Relaxed surfaces of Y5Ru2O12 (C2/m)

Miller indices refer to the conventional cell with roughly a = 12.3 Å, b = 5.8 Å, c = 7.3 Å, beta = 107.5°. A slab's termination, or an adsorbate's site, needn't be the most stable one. Unless it was free, the lattice is the bulk crystal's, which may come from another functional.

A (11-2) slab with OH added as an adsorbate (1 H, 49 O, 8 Ru and 20 Y atoms, net moment 1 μB), relaxed in r2SCAN with the first 38 atoms held:
78
Lattice="6.7992 0 0 0.1208 11.8213 0 0 0 26.9722" pbc="T T F"
O 1.387 2.31 6.415
O 5.509 1.519 6.777
O 2.141 11.39 6.798
Ru 0.418 0.628 6.915
O 5.353 5.609 6.955
O 2.17 7.441 7.007
O 6.333 10.775 7.072
Y 4.789 3.545 7.578
Y 0.664 5.93 7.635
Y 4.311 7.492 7.636
Y 1.311 9.401 7.702
Y 4.294 11.611 7.694
O 2.6 4.416 7.997
Ru 1.613 2.668 8.278
O 3.335 1.801 8.413
O 6.797 3.74 8.44
O 6.52 7.795 8.389
O 3.533 9.549 8.367
O 0.634 1.01 8.757
O 3.834 6.564 9.51
O 4.503 3.86 9.875
Ru 2.877 4.903 9.945
O 1.158 5.813 9.879
O 1.07 9.858 9.899
O 4.756 11.656 9.909
O 1.902 3.204 10.286
Y 0.334 7.808 10.601
Y 3.231 10.064 10.595
Y 0.002 0.004 10.697
Y 3.702 1.756 10.749
Y 6.598 4.017 10.8
O 5.044 8.639 11.116
O 2.18 0.163 11.429
Ru 4.041 6.902 11.428
O 5.862 1.959 11.468
O 5.752 6.025 11.501
O 2.439 7.972 11.486
O 3.066 5.25 11.875
O 6.329 10.809 12.615
O 3.411 2.251 12.992
O 0.273 4.057 13.028
O 0.145 8.078 12.989
Ru 5.35 9.156 13.048
O 3.635 10.027 12.975
O 4.342 7.417 13.354
Y 2.675 0.211 13.68
Y 5.569 2.462 13.721
Y 2.448 4.206 13.753
Y 6.139 5.974 13.876
Y 2.248 8.223 13.882
O 0.592 1.047 14.264
O 4.621 4.364 14.542
O 4.771 0.364 14.603
O 1.495 6.174 14.567
O 1.433 10.231 14.602
Ru 6.529 11.155 14.555
O 5.555 9.494 14.964
O 1.82 3.164 15.617
O 2.458 0.464 16.061
O 5.958 2.397 16.077
O 5.795 6.49 16.09
O 2.846 8.215 16.086
Ru 0.905 1.616 16.255
O 6.82 11.654 16.492
Y 5.021 4.386 16.75
Y 1.219 6.584 16.767
Y 5.058 8.528 16.83
Y 4.487 0.643 16.893
Y 1.911 10.078 16.852
O 2.948 5.154 17.353
O 3.706 2.613 17.534
O 0.353 4.556 17.488
O 0.394 8.573 17.456
O 4.019 10.403 17.517
Ru 1.971 3.502 17.609
O 1.032 1.827 18.125
O 2.165 3.885 19.488
H 1.665 3.209 19.961

A (11-2) slab with OH added as an adsorbate (1 H, 49 O, 8 Ru and 20 Y atoms, net moment 1 μB), relaxed in r2SCAN with the first 38 atoms held:
78
Lattice="6.7992 0 0 0.1208 11.8213 0 0 0 26.9722" pbc="T T F"
O 1.387 2.31 6.415
O 5.509 1.519 6.777
O 2.141 11.39 6.798
Ru 0.418 0.628 6.915
O 5.353 5.609 6.955
O 2.17 7.441 7.007
O 6.333 10.775 7.072
Y 4.789 3.545 7.578
Y 0.664 5.93 7.635
Y 4.311 7.492 7.636
Y 1.311 9.401 7.702
Y 4.294 11.611 7.694
O 2.6 4.416 7.997
Ru 1.613 2.668 8.278
O 3.335 1.801 8.413
O 6.797 3.74 8.44
O 6.52 7.795 8.389
O 3.533 9.549 8.367
O 0.634 1.01 8.757
O 3.834 6.564 9.51
O 4.503 3.86 9.875
Ru 2.877 4.903 9.945
O 1.158 5.813 9.879
O 1.07 9.858 9.899
O 4.756 11.656 9.909
O 1.902 3.204 10.286
Y 0.334 7.808 10.601
Y 3.231 10.064 10.595
Y 0.002 0.004 10.697
Y 3.702 1.756 10.749
Y 6.598 4.017 10.8
O 5.044 8.639 11.116
O 2.18 0.163 11.429
Ru 4.041 6.902 11.428
O 5.862 1.959 11.468
O 5.752 6.025 11.501
O 2.439 7.972 11.486
O 3.066 5.25 11.875
O 6.308 10.81 12.63
O 3.41 2.258 13.006
O 0.282 4.04 13.035
O 0.151 8.084 12.985
O 3.627 10.029 12.982
Ru 5.343 9.145 13.07
O 4.344 7.409 13.347
Y 2.654 0.21 13.682
Y 2.483 4.242 13.737
Y 5.55 2.484 13.755
Y 6.177 5.973 13.84
Y 2.258 8.237 13.876
O 0.542 1.033 14.269
O 1.56 6.168 14.545
O 4.74 0.365 14.636
O 4.609 4.401 14.598
O 1.413 10.242 14.604
Ru 6.482 11.118 14.565
O 5.53 9.462 14.988
O 1.762 3.147 15.589
O 5.936 6.527 15.946
O 2.426 0.484 16.067
O 5.923 2.429 16.129
O 2.84 8.222 16.072
Ru 0.805 1.551 16.242
O 6.772 11.637 16.524
Y 1.224 6.668 16.748
Y 1.928 10.084 16.843
Y 4.444 0.639 16.911
Y 5.03 4.663 16.871
Y 5.05 8.423 17
Ru 1.932 3.481 17.412
O 2.834 5.103 17.412
O 0.434 8.611 17.455
O 4.019 10.422 17.541
O 3.657 2.676 17.618
O 0.376 4.564 17.58
O 1.041 1.881 18.113
O 4.864 6.586 18.315
H 4.385 6.484 19.139

A (11-2) slab (48 O, 8 Ru and 20 Y atoms, net moment 2 μB), relaxed in r2SCAN with the first 38 atoms held:
76
Lattice="6.7992 0 0 0.1208 11.8213 0 0 0 26.9722" pbc="T T F"
O 1.387 2.31 6.415
O 5.509 1.519 6.777
O 2.141 11.39 6.798
Ru 0.418 0.628 6.915
O 5.353 5.609 6.955
O 2.17 7.441 7.007
O 6.333 10.775 7.072
Y 4.789 3.545 7.578
Y 0.664 5.93 7.635
Y 4.311 7.492 7.636
Y 1.311 9.401 7.702
Y 4.294 11.611 7.694
O 2.6 4.416 7.997
Ru 1.613 2.668 8.278
O 3.335 1.801 8.413
O 6.797 3.74 8.44
O 6.52 7.795 8.389
O 3.533 9.549 8.367
O 0.634 1.01 8.757
O 3.834 6.564 9.51
O 4.503 3.86 9.875
Ru 2.877 4.903 9.945
O 1.158 5.813 9.879
O 1.07 9.858 9.899
O 4.756 11.656 9.909
O 1.902 3.204 10.286
Y 0.334 7.808 10.601
Y 3.231 10.064 10.595
Y 0.002 0.004 10.697
Y 3.702 1.756 10.749
Y 6.598 4.017 10.8
O 5.044 8.639 11.116
O 2.18 0.163 11.429
Ru 4.041 6.902 11.428
O 5.862 1.959 11.468
O 5.752 6.025 11.501
O 2.439 7.972 11.486
O 3.066 5.25 11.875
O 6.34 10.801 12.615
O 3.406 2.257 13.002
O 0.27 4.061 13.034
O 0.147 8.068 12.988
Ru 5.35 9.151 13.046
O 3.638 10.022 12.975
O 4.341 7.411 13.356
Y 2.673 0.209 13.699
Y 5.564 2.462 13.744
Y 2.454 4.215 13.728
Y 6.139 5.975 13.874
Y 2.25 8.225 13.877
O 0.578 1.034 14.278
O 4.603 4.391 14.544
O 4.775 0.346 14.592
O 1.496 6.175 14.577
O 1.439 10.214 14.606
Ru 6.526 11.138 14.556
O 5.559 9.473 14.964
O 1.797 3.182 15.6
O 2.493 0.446 16.05
O 5.869 2.426 16.07
O 5.819 6.458 16.12
O 2.859 8.202 16.098
Ru 0.855 1.552 16.279
O 6.794 11.602 16.506
Y 5.033 4.377 16.747
Y 1.226 6.604 16.764
Y 5.069 8.54 16.835
Y 1.931 10.091 16.844
Y 4.482 0.647 16.884
Ru 1.943 3.459 17.434
O 2.923 5.111 17.401
O 0.408 8.565 17.465
O 4.036 10.391 17.534
O 0.372 4.555 17.619
O 3.661 2.628 17.672
O 1.007 1.838 18.114

A (11-2) slab with OH added as an adsorbate (1 H, 49 O, 8 Ru and 20 Y atoms, net moment 1 μB), relaxed in HSE06+D4 with the first 38 atoms held:
78
Lattice="6.7992 0 0 0.1208 11.8213 0 0 0 26.9722" pbc="T T F"
O 1.387 2.31 6.415
O 5.509 1.519 6.777
O 2.141 11.39 6.798
Ru 0.418 0.628 6.915
O 5.353 5.609 6.955
O 2.17 7.441 7.007
O 6.333 10.775 7.072
Y 4.789 3.545 7.578
Y 0.664 5.93 7.635
Y 4.311 7.492 7.636
Y 1.311 9.401 7.702
Y 4.294 11.611 7.694
O 2.6 4.416 7.997
Ru 1.613 2.668 8.278
O 3.335 1.801 8.413
O 6.797 3.74 8.44
O 6.52 7.795 8.389
O 3.533 9.549 8.367
O 0.634 1.01 8.757
O 3.834 6.564 9.51
O 4.503 3.86 9.875
Ru 2.877 4.903 9.945
O 1.158 5.813 9.879
O 1.07 9.858 9.899
O 4.756 11.656 9.909
O 1.902 3.204 10.286
Y 0.334 7.808 10.601
Y 3.231 10.064 10.595
Y 0.002 0.004 10.697
Y 3.702 1.756 10.749
Y 6.598 4.017 10.8
O 5.044 8.639 11.116
O 2.18 0.163 11.429
Ru 4.041 6.902 11.428
O 5.862 1.959 11.468
O 5.752 6.025 11.501
O 2.439 7.972 11.486
O 3.066 5.25 11.875
O 6.316 10.787 12.581
O 3.415 2.243 12.97
O 0.275 4.052 13.003
O 0.128 8.084 12.964
Ru 5.347 9.155 13.025
O 3.646 10.019 12.954
O 4.344 7.427 13.326
Y 2.679 0.203 13.647
Y 5.57 2.452 13.686
Y 2.448 4.197 13.721
Y 6.137 5.964 13.838
Y 2.236 8.219 13.839
O 0.583 1.019 14.214
O 4.781 0.346 14.549
O 4.626 4.35 14.491
O 1.486 6.171 14.51
O 1.417 10.225 14.545
Ru 6.526 11.142 14.501
O 5.558 9.497 14.917
O 1.808 3.115 15.536
O 2.444 0.449 15.998
O 5.97 2.37 16.018
O 5.792 6.474 16.038
O 2.842 8.204 16.022
Ru 0.897 1.59 16.181
O 6.818 11.647 16.421
Y 5.02 4.361 16.678
Y 1.215 6.565 16.694
Y 4.474 0.623 16.811
Y 5.058 8.514 16.759
Y 1.909 10.058 16.777
O 2.934 5.11 17.225
O 3.695 2.597 17.419
O 0.367 4.522 17.375
O 0.39 8.557 17.369
O 4.012 10.388 17.431
Ru 1.966 3.473 17.492
O 1.048 1.822 18.032
O 2.178 3.879 19.351
H 1.75 3.178 19.85

A (11-2) slab with OH added as an adsorbate (1 H, 49 O, 8 Ru and 20 Y atoms, net moment 5 μB), relaxed in HSE06+D4 with the first 38 atoms held:
78
Lattice="6.7992 0 0 0.1208 11.8213 0 0 0 26.9722" pbc="T T F"
O 1.387 2.31 6.415
O 5.509 1.519 6.777
O 2.141 11.39 6.798
Ru 0.418 0.628 6.915
O 5.353 5.609 6.955
O 2.17 7.441 7.007
O 6.333 10.775 7.072
Y 4.789 3.545 7.578
Y 0.664 5.93 7.635
Y 4.311 7.492 7.636
Y 1.311 9.401 7.702
Y 4.294 11.611 7.694
O 2.6 4.416 7.997
Ru 1.613 2.668 8.278
O 3.335 1.801 8.413
O 6.797 3.74 8.44
O 6.52 7.795 8.389
O 3.533 9.549 8.367
O 0.634 1.01 8.757
O 3.834 6.564 9.51
O 4.503 3.86 9.875
Ru 2.877 4.903 9.945
O 1.158 5.813 9.879
O 1.07 9.858 9.899
O 4.756 11.656 9.909
O 1.902 3.204 10.286
Y 0.334 7.808 10.601
Y 3.231 10.064 10.595
Y 0.002 0.004 10.697
Y 3.702 1.756 10.749
Y 6.598 4.017 10.8
O 5.044 8.639 11.116
O 2.18 0.163 11.429
Ru 4.041 6.902 11.428
O 5.862 1.959 11.468
O 5.752 6.025 11.501
O 2.439 7.972 11.486
O 3.066 5.25 11.875
O 6.291 10.787 12.59
O 3.413 2.259 12.989
O 0.29 4.04 13.012
O 0.136 8.093 12.955
Ru 5.339 9.143 13.044
O 3.637 10.021 12.958
O 4.347 7.42 13.319
Y 2.658 0.207 13.648
Y 5.554 2.484 13.718
Y 2.487 4.234 13.73
Y 6.187 5.969 13.795
Y 2.25 8.243 13.825
O 0.534 1.011 14.207
O 1.559 6.177 14.484
O 1.396 10.243 14.541
Ru 6.478 11.111 14.498
O 4.751 0.35 14.579
O 4.626 4.402 14.555
O 5.534 9.469 14.934
O 1.76 3.112 15.567
O 5.95 6.533 15.885
O 2.421 0.473 15.994
O 2.846 8.235 16.002
O 5.932 2.407 16.058
Ru 0.785 1.51 16.178
O 6.767 11.637 16.444
Y 1.234 6.69 16.665
Y 4.428 0.64 16.831
Y 5.082 4.677 16.802
Y 1.941 10.082 16.763
Y 5.062 8.428 16.926
O 2.884 5.146 17.241
Ru 1.998 3.55 17.35
O 0.441 8.624 17.364
O 0.435 4.594 17.511
O 4.025 10.429 17.456
O 3.677 2.712 17.562
O 1.055 1.873 17.973
O 4.892 6.603 18.249
H 4.431 6.519 19.082
